Relaxed point defects in CdPAs (Pna21)

Each is one defect in a periodic cell, named by the atoms that it adds and removes. Nearby atoms may have rearranged, and its site needn't be the most stable one. Unless it was free, the lattice is the bulk crystal's, which may come from another functional.

One interstitial As atom (As17Cd16P16, charge +1), relaxed in r2SCAN:
49
Lattice="0 11.1619 0 -10.085 5.581 0 0 5.581 10.7829" pbc="T T T"
P -1.31 8.731 0.449
P -1.274 3.182 0.493
P -6.343 10.834 0.451
P -6.36 5.253 0.606
Cd -8.506 11.843 1.326
Cd -3.509 13.496 1.29
Cd -8.533 6.298 1.361
Cd -3.432 7.696 1.388
As -5.031 9.815 2.083
As -10.025 15.296 2.053
As -10.065 9.758 2.15
As -5.066 4.273 2.292
P -3.722 11.488 2.905
P -8.89 13.645 3.136
P -3.83 5.944 3.231
P -8.922 8.072 3.19
Cd -6.685 8.914 3.941
Cd -1.555 10.532 3.948
Cd -1.687 4.917 4.063
Cd -6.796 14.658 4.158
As -0.199 7.111 4.724
As -5.075 7 4.918
As -0.114 12.663 4.852
As -4.165 11.717 5.117
P -1.302 8.797 5.828
P -6.053 10.628 5.861
P -1.282 14.341 5.907
P -6.277 16.515 5.924
As -6.17 12.932 6.144
Cd -8.702 11.865 6.662
Cd -8.487 17.44 6.748
Cd -3.406 7.822 6.843
Cd -3.313 13.469 7.16
As -10.036 9.743 7.54
As -10.049 15.332 7.495
As -4.986 15.536 7.628
As -5.03 9.783 7.79
P -8.909 13.647 8.553
P -3.798 17.195 8.638
P -8.874 19.227 8.568
P -3.837 11.497 8.738
Cd -6.721 14.6 9.438
Cd -1.611 10.525 9.453
Cd -1.648 16.157 9.481
Cd -6.807 9.053 9.616
As -0.108 7.097 10.234
As -0.115 12.657 10.195
As -5.188 12.496 10.344
As -5.177 18.129 10.264

One interstitial As atom (As17Cd16P16, charge +3), relaxed in r2SCAN:
49
Lattice="0 11.1619 0 -10.085 5.581 0 0 5.581 10.7829" pbc="T T T"
P -1.291 3.093 0.514
P -6.298 5.27 0.491
P -1.249 8.676 0.489
P -6.297 10.842 0.542
Cd -8.525 6.212 1.308
Cd -8.497 11.793 1.348
Cd -3.408 7.716 1.403
Cd -3.44 13.316 1.453
As -10.006 9.672 2.089
As -9.984 15.226 2.121
As -5.011 4.264 2.182
As -5.01 9.806 2.188
P -8.848 8 3.144
P -3.816 5.918 3.197
P -3.797 11.448 3.198
P -8.813 13.564 3.189
Cd -1.572 5.027 3.927
Cd -1.609 10.406 3.995
Cd -6.778 14.784 4.043
Cd -6.7 8.963 4.059
As -0.09 12.591 4.754
As -5.076 6.947 4.881
As -0.015 7.006 4.85
As -5.023 12.371 5.007
P -1.235 8.657 5.847
P -1.076 14.4 5.75
P -6.428 10.753 5.922
P -6.346 16.495 5.875
As -3.208 11.473 6.556
Cd -3.369 14.237 6.602
Cd -8.558 17.388 6.706
Cd -3.274 7.501 6.758
Cd -8.512 11.831 6.835
As -5.026 9.701 7.488
As -10.058 15.269 7.509
As -10.034 9.71 7.561
As -5.242 15.52 7.677
P -8.879 19.162 8.538
P -8.919 13.609 8.603
P -3.858 17.069 8.648
P -3.937 11.282 8.753
Cd -1.575 10.45 9.493
Cd -1.684 16.061 9.51
Cd -6.803 8.921 9.646
Cd -6.874 14.632 9.617
As -0.146 7.013 10.214
As -0.089 12.599 10.199
As -5.173 12.567 10.275
As -5.105 18.096 10.32

One interstitial As atom (As17Cd16P16, charge -1), relaxed in r2SCAN:
49
Lattice="0 11.1619 0 -10.085 5.581 0 0 5.581 10.7829" pbc="T T T"
P -1.251 3.172 0.401
P -1.271 8.672 0.493
P -6.377 5.096 0.642
P -6.18 10.836 0.637
Cd -8.64 6.075 1.255
Cd -3.414 7.633 1.384
Cd -8.376 11.943 1.357
Cd -3.33 13.332 1.459
As -9.939 9.801 1.965
As -4.747 9.885 2.228
As -4.996 4.167 2.285
As -0.168 9.751 2.272
P -8.485 8.215 2.705
P -3.768 5.842 3.228
P -8.911 13.719 3.171
P -3.733 11.601 3.322
Cd -1.533 4.903 3.963
Cd -6.477 8.989 4.014
Cd -6.778 14.663 4.151
As -9.628 18.358 4.428
Cd -1.649 10.806 4.593
As -0.013 7.003 4.845
As -5.314 12.457 4.828
As -5.037 6.865 4.914
P -0.778 14.272 5.658
P -1.212 8.625 5.936
P -6.315 10.699 5.895
P -6.31 16.433 5.944
Cd -8.535 17.439 6.717
Cd -8.4 11.823 6.793
As -1.497 12.458 6.805
Cd -3.385 7.697 6.852
Cd -3.899 13.281 6.887
As -9.901 9.742 7.526
As -5.06 9.733 7.631
As -9.953 15.222 7.554
As -5.128 15.44 7.688
P -8.808 13.558 8.64
P -3.801 17.034 8.631
P -8.807 19.207 8.593
P -3.991 11.418 8.735
Cd -1.643 10.575 9.372
Cd -1.657 15.931 9.381
Cd -6.664 8.911 9.58
Cd -6.719 14.58 9.682
As -0.183 7.007 10.151
As -0.017 12.624 10.243
As -5.021 18.062 10.339
As -5.25 12.375 10.42

One interstitial As atom (As17Cd16P16, charge -3), relaxed in r2SCAN:
49
Lattice="0 11.1619 0 -10.085 5.581 0 0 5.581 10.7829" pbc="T T T"
P -1.494 8.648 0.086
P -1.267 3.048 0.517
P -6.38 5.229 0.596
P -6.333 10.834 0.587
Cd -3.483 7.774 1.382
Cd -8.616 11.802 1.386
Cd -8.571 6.22 1.468
Cd -3.357 13.237 1.591
As -0.298 9.754 1.768
As -0.06 4.121 2.212
As -4.789 4.346 2.199
P -8.396 14.224 2.152
As -5.07 9.778 2.278
P -3.683 11.312 3.237
P -3.702 6.063 3.269
P -8.918 8.049 3.253
Cd -1.534 10.194 4.1
Cd -1.702 4.887 4.216
Cd -6.748 9.029 4.197
Cd -6.067 14.549 4.254
As -8.665 14.589 4.39
As -0.192 12.557 4.828
As -0.071 7.05 4.892
As -5.032 7.041 4.956
As -4.851 12.344 4.978
P -1.284 14.243 5.946
P -1.365 8.565 6.045
P -6.256 10.817 5.969
P -6.136 16.484 5.96
Cd -8.482 17.299 6.635
Cd -8.41 11.956 6.723
Cd -3.511 7.772 7.011
Cd -3.37 13.265 7.016
As -9.886 9.658 7.424
As -0.037 9.719 7.563
As -5.11 9.801 7.745
As -4.886 15.477 7.704
P -8.854 19.077 8.539
P -8.807 13.721 8.568
P -3.901 11.455 8.736
P -3.774 17.153 8.776
Cd -1.486 16.195 9.244
Cd -1.739 10.386 9.508
Cd -6.637 14.674 9.51
Cd -6.814 8.996 9.641
As -0.195 12.52 10.116
As -10.045 12.653 10.21
As -5.235 12.499 10.339
As -5.108 18.114 10.444

One interstitial As atom (As17Cd16P16, charge +2, atomic moments summing to 0.5 μB), relaxed in r2SCAN:
49
Lattice="0 11.1619 0 -10.085 5.581 0 0 5.581 10.7829" pbc="T T T"
P -1.309 3.066 0.482
P -6.301 5.233 0.513
P -1.278 8.687 0.522
P -6.315 10.787 0.542
Cd -8.521 6.196 1.289
Cd -8.503 11.813 1.309
Cd -3.462 7.706 1.357
Cd -3.443 13.269 1.463
As -9.997 9.662 2.018
As -9.994 15.248 2.147
As -4.994 4.234 2.186
As -5.032 9.781 2.205
P -8.845 7.994 3.091
P -3.825 5.916 3.175
P -3.818 11.426 3.218
P -8.8 13.579 3.181
Cd -1.536 5.132 3.813
Cd -1.637 10.425 4.04
Cd -6.723 8.933 4.054
Cd -6.678 14.651 4.098
As -0.085 12.65 4.74
As -5.084 6.921 4.865
As -10.083 12.611 4.86
As -5.016 12.286 5.086
P -0.894 3.42 5.644
P -1.252 8.661 5.857
P -6.421 10.649 5.946
P -6.338 16.465 5.877
As -3.096 11.836 6.616
Cd -3.119 14.432 6.733
Cd -8.56 17.395 6.688
Cd -3.389 7.669 6.782
Cd -8.466 11.832 6.834
As -10.067 15.285 7.51
As -5.266 9.513 7.604
As -10.013 9.725 7.616
As -5.18 15.54 7.672
P -3.992 11.127 8.59
P -8.904 13.63 8.58
P -8.919 19.126 8.579
P -3.871 17.137 8.667
Cd -1.662 10.418 9.463
Cd -1.726 16.077 9.543
Cd -6.789 14.547 9.593
Cd -6.848 8.91 9.664
As -0.126 7.01 10.184
As -5.141 12.452 10.204
As -0.179 12.58 10.207
As -5.151 18.081 10.366

One interstitial As atom (As17Cd16P16, charge -2, atomic moments summing to 0.4 μB), relaxed in r2SCAN:
49
Lattice="0 11.1619 0 -10.085 5.581 0 0 5.581 10.7829" pbc="T T T"
P -1.518 8.652 0.064
P -1.243 3.059 0.538
P -6.344 5.217 0.629
P -6.318 10.826 0.583
Cd -8.604 11.813 1.298
Cd -3.479 7.77 1.394
Cd -8.547 6.216 1.459
Cd -3.368 13.245 1.536
As -0.321 9.771 1.733
P -8.44 14.215 2.12
As -4.836 4.308 2.235
As -10.073 9.707 2.197
As -5.043 9.801 2.277
P -8.871 8.046 3.247
P -3.677 11.353 3.243
P -3.724 6.027 3.255
Cd -1.518 10.228 4.082
Cd -1.665 4.887 4.156
Cd -6.712 9.029 4.201
Cd -6.134 14.489 4.292
As -8.729 14.479 4.354
As -0.144 12.578 4.826
As -5.052 6.997 4.953
As -0.131 7.044 4.986
As -4.818 12.361 5.01
P -1.241 14.271 5.942
P -6.264 10.851 5.961
P -6.152 16.449 5.974
P -1.402 8.622 6.06
Cd -8.475 17.303 6.665
Cd -8.415 11.958 6.773
Cd -3.551 7.802 6.998
Cd -3.315 13.275 7.035
As -9.854 9.67 7.446
As -0.046 9.74 7.58
As -5.141 9.825 7.732
As -4.889 15.462 7.696
P -8.824 13.738 8.584
P -8.847 19.084 8.556
P -3.901 11.452 8.741
P -3.784 17.155 8.743
Cd -1.498 16.204 9.228
Cd -1.749 10.379 9.523
Cd -6.639 14.656 9.512
Cd -6.795 8.98 9.659
As -0.22 12.53 10.094
As -10.049 12.65 10.22
As -5.224 12.488 10.353
As -5.109 18.102 10.422

One interstitial P atom (As16Cd16P17, charge +1), loosely relaxed in r2SCAN:
49
Lattice="0 11.1619 0 -10.085 5.581 0 0 5.581 10.7829" pbc="T T T"
P -1.245 3.182 0.448
P -6.235 5.218 0.451
P -1.25 8.73 0.462
P -6.272 10.858 0.517
Cd -8.449 6.201 1.085
Cd -8.462 11.884 1.305
Cd -3.394 7.714 1.367
Cd -3.407 13.389 1.362
As -10.044 9.798 2.082
As -4.867 9.921 2.119
As -10.035 15.341 2.124
As -4.983 4.28 2.183
P -8.489 8.253 2.747
P -8.819 13.675 3.121
P -3.781 5.935 3.196
P -3.756 11.601 3.182
Cd -1.593 4.98 4.031
Cd -6.438 9.066 4.047
Cd -1.787 10.275 4.019
Cd -6.68 14.627 4.07
P -8.966 17.83 4.088
As -10.075 12.612 4.775
As -5.058 6.927 4.887
As -5.1 12.539 4.866
As -0.664 12.406 5.407
P -1.214 8.619 5.86
P -6.25 10.84 5.871
P -6.308 16.435 5.878
P -1.426 14.485 5.961
Cd -8.424 11.827 6.715
Cd -3.39 7.721 6.811
Cd -3.547 13.417 6.859
Cd -8.416 17.407 6.904
As -10.027 9.787 7.525
As -4.935 9.866 7.542
As -10.014 15.27 7.498
As -5.077 15.483 7.6
P -8.817 13.618 8.541
P -3.77 11.539 8.577
P -3.823 17.101 8.599
P -8.846 19.285 8.568
Cd -6.619 9.021 9.415
Cd -1.601 10.543 9.407
Cd -6.692 14.617 9.53
Cd -1.667 16.084 9.453
As -0.123 7.083 10.132
As -5.089 12.508 10.25
As -0.068 12.67 10.18
As -5.105 18.111 10.267

One interstitial P atom (As16Cd16P17, charge +3), loosely relaxed in r2SCAN:
49
Lattice="0 11.1619 0 -10.085 5.581 0 0 5.581 10.7829" pbc="T T T"
P -5.786 4.956 0.26
P -1.26 8.679 0.514
P -6.273 10.859 0.545
P -1.415 3.325 0.583
P -8.279 7.598 1.179
Cd -8.045 16.245 1.297
Cd -3.448 7.786 1.431
Cd -8.411 11.882 1.408
Cd -3.416 13.283 1.553
As -0.162 4.421 2.169
As -5.016 9.849 2.229
As -5.039 4.283 2.321
As -0.052 9.614 2.261
P -8.998 8.335 3.092
P -3.846 6 3.253
P -3.839 11.49 3.283
P -8.914 13.554 3.299
Cd -6.718 9.067 4.11
Cd -1.752 5.027 4.247
Cd -1.684 10.576 4.214
Cd -6.801 14.569 4.266
As -0.055 12.667 4.766
As -5.195 6.938 4.923
As -5.147 12.527 4.909
As -0.146 7.055 4.964
P -6.346 10.871 5.93
P -1.21 14.312 5.882
P -1.294 8.76 5.963
P -6.293 16.395 5.991
Cd -3.413 13.372 6.738
Cd -8.479 17.436 6.719
Cd -3.451 7.722 6.813
Cd -8.514 11.862 6.842
As -4.998 9.886 7.52
As -10.022 9.74 7.566
As -10.026 15.342 7.567
As -4.961 15.417 7.657
P -3.753 11.565 8.515
P -8.884 13.696 8.649
P -3.766 17.104 8.648
P -8.884 19.192 8.571
Cd -6.607 8.795 9.303
Cd -1.638 10.592 9.447
Cd -1.627 16.044 9.51
Cd -6.705 14.642 9.566
As -5.008 12.5 10.215
As -0.027 12.628 10.266
As -5.036 18.084 10.353
As -0.035 7.252 10.505

One interstitial P atom (As16Cd16P17, charge -1), relaxed in r2SCAN:
49
Lattice="0 11.1619 0 -10.085 5.581 0 0 5.581 10.7829" pbc="T T T"
P -1.248 3.177 0.402
P -1.277 8.675 0.49
P -6.375 5.1 0.633
P -6.182 10.833 0.633
Cd -8.643 6.067 1.256
Cd -3.412 7.627 1.386
Cd -8.391 11.925 1.358
Cd -3.33 13.333 1.452
As -9.948 9.79 1.989
As -4.746 9.89 2.227
As -5.003 4.163 2.278
As -0.176 9.749 2.273
P -8.487 8.203 2.721
P -3.769 5.832 3.229
P -8.915 13.717 3.166
P -3.73 11.606 3.323
Cd -1.545 4.876 3.995
Cd -6.471 8.993 4.014
Cd -6.779 14.654 4.15
As -9.618 18.34 4.439
Cd -1.658 10.859 4.644
As -0.037 7.019 4.84
As -5.3 12.464 4.84
As -5.037 6.863 4.912
P -0.79 14.224 5.686
P -1.224 8.648 5.938
P -6.323 10.71 5.892
P -6.304 16.425 5.944
Cd -8.535 17.425 6.73
Cd -3.391 7.702 6.849
Cd -8.421 11.825 6.777
P -1.498 12.519 6.751
Cd -3.843 13.263 6.895
As -9.904 9.729 7.525
As -5.065 9.738 7.626
As -9.961 15.229 7.557
As -5.101 15.429 7.674
P -8.803 13.568 8.628
P -3.797 17.036 8.628
P -8.808 19.198 8.595
P -3.982 11.41 8.731
Cd -1.638 10.588 9.363
Cd -1.652 15.941 9.383
Cd -6.664 8.911 9.575
Cd -6.703 14.582 9.662
As -0.174 7.018 10.147
As -0.026 12.626 10.241
As -5.023 18.06 10.335
As -5.243 12.376 10.412

One interstitial P atom (As16Cd16P17, charge -3), loosely relaxed in r2SCAN:
49
Lattice="0 11.1619 0 -10.085 5.581 0 0 5.581 10.7829" pbc="T T T"
P -1.28 8.683 0.428
P -6.328 5.281 0.532
P -6.245 10.872 0.509
P -1.37 3.085 0.658
Cd -8.555 11.691 1.227
Cd -8.556 6.303 1.289
Cd -3.384 7.661 1.397
Cd -3.507 13.332 1.586
As -9.984 15.217 2.045
As -4.949 9.792 2.118
As -5.078 4.288 2.239
As -10.074 9.697 2.218
P -8.974 13.461 3.055
P -3.811 5.955 3.24
P -8.812 8.06 3.207
P -3.736 11.387 3.22
Cd -6.844 14.501 3.922
Cd -6.527 8.887 4.041
Cd -1.51 10.496 3.999
Cd -1.706 4.867 4.121
As -0.175 7.026 4.797
As -5.11 12.427 4.82
As -5.025 6.949 4.919
As -0.009 12.622 4.852
P -6.268 10.706 5.819
P -1.188 8.779 5.875
P -1.292 14.222 5.907
P -6.322 16.072 6.058
P -7.082 14.054 6.493
Cd -8.52 11.632 6.584
Cd -3.387 7.859 6.717
Cd -3.559 13.328 6.797
Cd -8.396 17.365 6.766
As -0.028 4.129 7.563
As -5.045 9.812 7.589
As -10.012 15.354 7.591
As -4.746 15.599 7.733
P -8.469 13.752 8.191
P -3.813 11.455 8.59
P -8.875 19.223 8.558
P -3.611 17.34 8.703
Cd -6.719 9.038 9.526
Cd -1.692 10.347 9.524
Cd -6.491 14.636 9.52
Cd -1.494 16.306 9.657
As -0.154 12.586 10.129
As -0.03 7.24 10.234
As -5.075 12.472 10.278
As -5.079 18.188 10.339

One interstitial P atom (As16Cd16P17, charge +2, atomic moments summing to 0.5 μB), loosely relaxed in r2SCAN:
49
Lattice="0 11.1619 0 -10.085 5.581 0 0 5.581 10.7829" pbc="T T T"
P -5.818 4.911 0.293
P -1.265 8.672 0.523
P -6.271 10.85 0.546
P -1.414 3.333 0.571
P -8.281 7.633 1.202
Cd -8.047 16.29 1.337
Cd -3.46 7.749 1.417
Cd -8.425 11.876 1.387
Cd -3.411 13.289 1.549
As -0.206 4.459 2.173
As -5.014 9.832 2.227
As -4.977 4.247 2.345
As -0.048 9.61 2.263
P -9.021 8.38 3.089
P -3.851 5.999 3.28
P -3.827 11.476 3.27
P -8.901 13.555 3.292
Cd -6.725 9.074 4.11
Cd -1.679 10.559 4.212
Cd -6.77 14.588 4.228
Cd -1.764 5.029 4.265
As -0.069 12.682 4.757
As -5.214 6.95 4.93
As -5.14 12.521 4.891
As -0.122 7.044 4.959
P -6.34 10.872 5.922
P -1.232 14.307 5.893
P -1.284 8.738 5.959
P -6.309 16.403 5.99
Cd -8.503 17.44 6.721
Cd -3.456 7.727 6.806
Cd -8.493 11.865 6.847
Cd -3.433 13.362 6.752
As -4.973 9.887 7.509
As -10.016 9.738 7.558
As -10.036 15.341 7.567
As -4.965 15.43 7.646
P -3.777 11.562 8.537
P -8.872 13.697 8.639
P -3.747 17.099 8.645
P -8.873 19.206 8.573
Cd -6.584 8.788 9.276
Cd -1.644 10.602 9.432
Cd -1.599 16.054 9.52
Cd -6.686 14.631 9.556
As -5.057 12.465 10.246
As -0.039 12.631 10.252
As -5.029 18.072 10.349
As -0.011 7.272 10.505

One interstitial P atom (As16Cd16P17, charge -2, atomic moments summing to 0.5 μB), loosely relaxed in r2SCAN:
49
Lattice="0 11.1619 0 -10.085 5.581 0 0 5.581 10.7829" pbc="T T T"
P -1.303 8.696 0.433
P -6.267 10.856 0.529
P -1.316 3.059 0.577
P -6.326 5.236 0.559
Cd -8.583 11.682 1.204
Cd -8.536 6.289 1.294
Cd -3.41 7.664 1.399
Cd -3.458 13.31 1.553
As -9.988 15.216 2.034
As -4.964 9.775 2.134
As -0.004 4.106 2.184
As -5.053 4.264 2.265
P -8.984 13.447 3.028
P -8.829 8.056 3.185
P -3.718 11.366 3.194
P -3.814 5.932 3.257
Cd -6.837 14.422 3.898
Cd -1.495 10.496 3.985
Cd -1.687 4.867 4.119
Cd -6.578 8.901 4.053
As -0.159 7.022 4.791
As -5.076 12.409 4.786
As -0.004 12.618 4.844
As -5.08 6.895 4.923
P -1.234 8.752 5.838
P -6.265 10.727 5.815
P -1.289 14.22 5.9
P -6.252 16.206 6.261
P -7.014 14.188 6.435
Cd -8.507 11.664 6.593
Cd -3.42 7.829 6.753
Cd -3.556 13.325 6.787
Cd -8.436 17.413 6.802
As -0.028 4.144 7.543
As -10.06 15.367 7.532
As -5.053 9.815 7.588
As -4.674 15.597 7.84
P -8.506 13.805 8.149
P -3.822 11.456 8.592
P -8.895 19.25 8.575
P -3.596 17.367 8.777
Cd -6.725 9.029 9.525
Cd -1.695 10.362 9.495
Cd -6.515 14.614 9.543
Cd -1.465 16.3 9.636
As -0.176 12.604 10.124
As -10.031 12.8 10.174
As -5.099 12.434 10.294
As -5.111 18.184 10.38

Cd in place of one As atom (As15Cd17P16, charge +3), relaxed in r2SCAN:
48
Lattice="0 11.1619 0 -10.085 5.581 0 0 5.581 10.7829" pbc="T T T"
P -1.21 8.717 0.424
P -1.26 3.158 0.497
P -6.25 5.208 0.534
P -6.268 10.751 0.5
Cd -8.43 11.771 1.227
Cd -8.406 6.304 1.346
Cd -3.41 7.755 1.349
Cd -3.4 13.266 1.377
As -10.044 15.269 2.132
As -4.901 4.266 2.185
As -10.017 9.754 2.152
As -4.989 9.787 2.182
P -8.637 13.687 2.86
P -3.793 5.994 3.21
P -8.866 8.058 3.167
P -3.796 11.47 3.17
Cd -1.784 4.701 4.011
Cd -6.676 8.963 4.044
Cd -6.604 14.594 4.085
Cd -1.678 10.564 4.208
As -5.052 12.499 4.843
As -0.05 12.645 4.84
Cd -10.08 12.9 4.765
As -5.119 6.906 4.915
P -6.25 10.8 5.802
P -1.231 14.295 5.91
P -6.28 16.363 5.897
P -1.475 8.836 6.116
Cd -8.403 17.463 6.71
Cd -3.419 13.32 6.8
Cd -3.524 7.644 6.914
Cd -8.238 11.721 7.047
As -10.015 9.756 7.532
As -10.033 15.336 7.517
As -5.054 9.863 7.558
As -5.033 15.35 7.585
P -8.84 19.231 8.523
P -3.809 11.476 8.563
P -8.91 13.638 8.597
P -3.841 16.992 8.625
Cd -1.635 16.113 9.448
Cd -1.657 10.523 9.497
Cd -6.704 14.554 9.485
Cd -6.677 8.943 9.558
As -5.118 12.466 10.248
As -0.041 12.637 10.164
As -0.103 7.055 10.255
As -5.106 18.024 10.287

Cd in place of one As atom (As15Cd17P16, charge -1), relaxed in r2SCAN:
48
Lattice="0 11.1619 0 -10.085 5.581 0 0 5.581 10.7829" pbc="T T T"
P -6.297 10.766 0.449
P -1.216 3.12 0.492
P -1.241 8.753 0.477
P -6.257 5.256 0.594
Cd -8.467 6.288 1.343
Cd -8.428 11.859 1.307
Cd -3.374 7.737 1.42
Cd -3.416 13.317 1.357
As -10 15.379 2.083
As -4.867 4.298 2.212
As -10.044 9.758 2.164
As -4.988 9.828 2.159
P -8.703 13.719 2.988
P -8.82 8.094 3.16
P -3.824 11.513 3.168
P -3.674 5.948 3.273
Cd -1.629 10.571 4.018
Cd -6.605 14.607 4.031
Cd -6.639 8.997 4.077
Cd -1.534 4.852 4.261
Cd -0.1 7.17 4.784
As -10.064 18.157 4.793
As -5.071 6.92 4.901
As -5.116 12.479 4.878
P -6.326 10.815 5.88
P -1.239 14.118 5.916
P -6.237 16.374 5.887
P -1.467 8.972 5.953
Cd -8.567 11.624 6.748
Cd -3.427 13.2 6.814
Cd -8.442 17.324 6.755
Cd -3.475 7.809 6.856
As -10.063 9.591 7.544
As -0.012 9.755 7.536
As -5.128 9.825 7.637
As -4.925 15.397 7.565
P -8.853 13.585 8.441
P -3.845 11.425 8.633
P -3.781 17.091 8.597
P -8.855 19.121 8.607
Cd -6.672 14.535 9.398
Cd -1.643 10.487 9.504
Cd -1.595 16.122 9.451
Cd -6.756 9.031 9.585
As -10.082 12.644 10.167
As -0.122 12.607 10.243
As -5.095 12.493 10.302
As -5.132 18.057 10.255

Cd in place of one As atom (As15Cd17P16, charge -3), relaxed in r2SCAN:
48
Lattice="0 11.1619 0 -10.085 5.581 0 0 5.581 10.7829" pbc="T T T"
P -1.26 8.757 0.435
P -1.259 3.096 0.535
P -6.326 5.254 0.525
P -6.273 10.742 0.471
Cd -8.5 6.302 1.322
Cd -8.455 11.805 1.281
Cd -3.492 13.345 1.367
Cd -3.371 7.733 1.456
As -10.005 15.37 2.045
As -0.011 4.165 2.208
As -4.96 4.314 2.206
As -4.997 9.811 2.219
P -8.709 13.698 2.938
P -8.821 8.095 3.17
P -3.792 11.508 3.158
P -3.713 5.922 3.272
Cd -1.614 10.528 4.016
Cd -6.623 14.553 4.059
Cd -6.672 9.053 4.161
Cd -1.575 4.928 4.311
Cd -0.126 7.152 4.715
As -10.068 18.139 4.792
As -5.094 6.924 4.905
As -5.069 12.456 4.887
P -1.242 14.12 5.897
P -6.247 16.366 5.894
P -1.394 8.947 5.964
P -6.253 10.813 5.977
Cd -8.502 11.818 6.565
Cd -3.399 7.741 6.827
Cd -3.406 13.192 6.838
Cd -8.444 17.323 6.775
As -9.995 9.639 7.449
As -0.013 9.789 7.606
As -4.939 15.368 7.574
As -4.99 9.772 7.706
P -8.846 13.624 8.477
P -3.769 17.057 8.574
P -8.866 19.15 8.582
P -3.811 11.458 8.685
Cd -6.683 14.553 9.431
Cd -1.55 16.101 9.37
Cd -6.753 9.044 9.528
Cd -1.662 10.46 9.562
As -0.03 7.079 10.162
As -0.129 12.618 10.212
As -5.132 18.039 10.224
As -5.104 12.504 10.328

Cd in place of one As atom (As15Cd17P16, charge -2, atomic moments summing to 0.4 μB), relaxed in r2SCAN:
48
Lattice="0 11.1619 0 -10.085 5.581 0 0 5.581 10.7829" pbc="T T T"
P -1.237 3.106 0.514
P -1.249 8.759 0.455
P -6.285 10.758 0.463
P -6.295 5.248 0.557
Cd -8.483 6.292 1.335
Cd -8.449 11.828 1.292
Cd -3.369 7.732 1.44
Cd -3.452 13.33 1.366
As -10 15.374 2.066
As -4.924 4.298 2.204
As -10.069 9.75 2.183
As -4.988 9.822 2.186
P -8.71 13.704 2.961
P -8.818 8.093 3.164
P -3.807 11.509 3.173
P -3.701 5.924 3.265
Cd -1.617 10.546 4.023
Cd -6.621 14.572 4.042
Cd -6.654 9.021 4.118
Cd -1.55 4.905 4.283
Cd -0.122 7.163 4.743
As -10.065 18.15 4.793
As -5.086 6.911 4.899
As -5.094 12.468 4.891
P -6.295 10.815 5.929
P -1.235 14.128 5.902
P -6.248 16.362 5.89
P -1.419 8.961 5.968
Cd -8.551 11.736 6.647
Cd -3.434 7.773 6.833
Cd -3.408 13.2 6.826
Cd -8.445 17.324 6.767
As -10.019 9.624 7.493
As -0.008 9.776 7.586
As -4.934 15.382 7.568
As -5.058 9.804 7.66
P -8.845 13.61 8.47
P -3.778 17.073 8.586
P -8.863 19.137 8.592
P -3.826 11.444 8.659
Cd -6.676 14.545 9.421
Cd -1.567 16.115 9.405
Cd -6.753 9.033 9.548
Cd -1.652 10.476 9.538
As -0.011 7.071 10.166
As -0.127 12.615 10.227
As -5.131 18.048 10.244
As -5.102 12.495 10.317

Cd in place of one P atom (As16Cd17P15, charge +3), relaxed in r2SCAN:
48
Lattice="0 11.1619 0 -10.085 5.581 0 0 5.581 10.7829" pbc="T T T"
Cd -8.78 5.468 0.435
P -1.325 8.685 0.511
P -6.269 10.869 0.499
P -6.238 5.324 0.635
P -0.85 3.037 0.915
Cd -8.346 12.041 1.305
Cd -3.452 7.696 1.405
Cd -3.205 13.28 1.453
As -4.943 4.157 2.191
As -0.049 9.696 2.184
As -4.965 9.887 2.166
Cd -7.234 7.073 2.481
As -9.391 8.75 2.82
P -3.819 5.871 3.176
P -8.883 13.647 3.189
P -3.813 11.531 3.268
Cd -6.687 14.547 4.099
Cd -6.584 9.339 4.18
Cd -1.633 10.631 4.164
Cd -1.746 5.052 4.363
As -5.263 6.875 4.734
As -0.094 12.837 4.668
As -0.073 7.08 4.849
As -5.08 12.549 4.963
P -1.307 8.749 5.861
P -6.411 16.383 5.858
P -1.305 14.302 5.957
P -6.3 10.954 6.059
Cd -8.585 17.456 6.682
Cd -3.504 7.814 6.776
Cd -8.542 11.866 6.805
Cd -3.422 13.283 6.932
As -0.039 9.777 7.531
As -5.077 15.447 7.537
As -10.053 9.731 7.579
As -5.035 9.861 7.685
P -3.875 17.116 8.531
P -8.907 13.699 8.553
P -8.889 19.205 8.601
P -3.749 11.448 8.743
Cd -1.801 15.953 9.408
Cd -6.696 8.961 9.53
Cd -6.745 14.676 9.46
Cd -1.546 10.407 9.677
As -0.297 7.124 10.039
As -5.122 12.556 10.262
As -0.107 12.618 10.269
As -5.015 18.129 10.325

Cd in place of one P atom (As16Cd17P15, charge -1), relaxed in r2SCAN:
48
Lattice="0 11.1619 0 -10.085 5.581 0 0 5.581 10.7829" pbc="T T T"
P -1.339 3.172 0.355
P -6.168 5.133 0.484
P -1.168 8.709 0.533
P -6.269 10.741 0.579
Cd -8.263 6.187 1.39
Cd -3.277 7.606 1.427
Cd -8.449 11.801 1.369
Cd -3.389 13.289 1.423
As -0.458 4.637 1.892
As -4.814 9.805 2.151
As -9.96 15.31 2.207
As -4.959 4.193 2.256
Cd -9 8.38 2.921
P -3.704 11.475 3.236
P -8.807 13.601 3.204
P -3.793 5.871 3.275
Cd -6.469 8.758 3.914
Cd -1.686 4.842 4.211
Cd -1.531 10.529 4.234
Cd -6.664 14.57 4.159
As -0.042 6.98 4.818
As -5.133 12.406 4.869
As -0.104 12.673 4.902
As -5.023 6.846 4.988
P -6.289 10.67 5.815
P -1.19 8.624 5.934
P -1.36 14.252 5.992
P -6.304 16.388 5.961
Cd -8.442 11.718 6.723
Cd -8.503 17.456 6.726
Cd -3.531 13.307 6.817
Cd -3.338 7.656 6.894
As -4.965 9.767 7.547
As -9.863 15.194 7.507
As -0.004 4.147 7.551
As -5.042 15.384 7.654
P -3.774 11.451 8.547
P -8.84 19.256 8.547
P -8.794 13.492 8.616
P -3.802 17.014 8.682
Cd -1.539 10.51 9.288
Cd -6.63 8.94 9.449
Cd -1.587 16.096 9.541
Cd -6.664 14.502 9.569
As -10.074 18.229 10.198
As -0.012 7.011 10.335
As -5.001 12.421 10.293
As -5.122 18.017 10.332
